Relaxed structures: Sr3InO

In Sr3InO, one In atom in 8 was replaced by Ga or Cd. All runs used one cell of 40 atoms, in which the atoms and the lattice relaxed.

Sr3InO (Pm-3m), relaxed in HSE06:
{"group": "Pm-3m", "cell": {"a": 5.216}, "sites": [["In", "1a", 0, 0, 0], ["O", "1b", 0.5, 0.5, 0.5], ["Sr", "3c", 0, 0.5, 0.5]]}

Ga substituting for In in Sr3InO (Pm-3m), 1 in 8, relaxed in r2SCAN:
{"group": "Pm-3m", "cell": {"a": 10.388}, "sites": [["Ga", "1a", 0, 0, 0], ["In", "1b", 0.5, 0.5, 0.5], ["In", "3c", 0, 0.5, 0.5], ["In", "3d", 0, 0, 0.5], ["O", "8g", 0.2493, 0.2493, 0.2493], ["Sr", "12i", 0, 0.2484, 0.2484], ["Sr", "12j", 0.2494, 0.2494, 0.5]]}

Ga substituting for In in Sr3InO (Pm-3m), 1 in 8, relaxed in PBEsol:
{"group": "Pm-3m", "cell": {"a": 10.27}, "sites": [["Ga", "1a", 0, 0, 0], ["In", "1b", 0.5, 0.5, 0.5], ["In", "3c", 0, 0.5, 0.5], ["In", "3d", 0, 0, 0.5], ["O", "8g", 0.2494, 0.2494, 0.2494], ["Sr", "12i", 0, 0.2484, 0.2484], ["Sr", "12j", 0.2495, 0.2495, 0.5]]}

Ga substituting for In in Sr3InO (Pm-3m), 1 in 8, relaxed in HSE06:
{"group": "Pm-3m", "cell": {"a": 10.414}, "sites": [["Ga", "1a", 0, 0, 0], ["In", "1b", 0.5, 0.5, 0.5], ["In", "3c", 0, 0.5, 0.5], ["In", "3d", 0, 0, 0.5], ["O", "8g", 0.2493, 0.2493, 0.2493], ["Sr", "12i", 0, 0.2485, 0.2485], ["Sr", "12j", 0.2495, 0.2495, 0.5]]}

Cd substituting for In in Sr3InO (Pm-3m), 1 in 8, relaxed in r2SCAN:
{"group": "Pm-3m", "cell": {"a": 10.408}, "sites": [["Cd", "1a", 0, 0, 0], ["In", "1b", 0.5, 0.5, 0.5], ["In", "3c", 0, 0.5, 0.5], ["In", "3d", 0, 0, 0.5], ["O", "8g", 0.2496, 0.2496, 0.2496], ["Sr", "12i", 0, 0.2523, 0.2523], ["Sr", "12j", 0.251, 0.251, 0.5]]}

Cd substituting for In in Sr3InO (Pm-3m), 1 in 8, relaxed in PBEsol:
{"group": "Pm-3m", "cell": {"a": 10.288}, "sites": [["Cd", "1a", 0, 0, 0], ["In", "1b", 0.5, 0.5, 0.5], ["In", "3c", 0, 0.5, 0.5], ["In", "3d", 0, 0, 0.5], ["O", "8g", 0.2496, 0.2496, 0.2496], ["Sr", "12i", 0, 0.252, 0.252], ["Sr", "12j", 0.2508, 0.2508, 0.5]]}

Cd substituting for In in Sr3InO (Pm-3m), 1 in 8, relaxed in HSE06:
{"group": "Pm-3m", "cell": {"a": 10.433}, "sites": [["Cd", "1a", 0, 0, 0], ["In", "1b", 0.5, 0.5, 0.5], ["In", "3c", 0, 0.5, 0.5], ["In", "3d", 0, 0, 0.5], ["O", "8g", 0.2496, 0.2496, 0.2496], ["Sr", "12i", 0, 0.2528, 0.2528], ["Sr", "12j", 0.2513, 0.2513, 0.5]]}
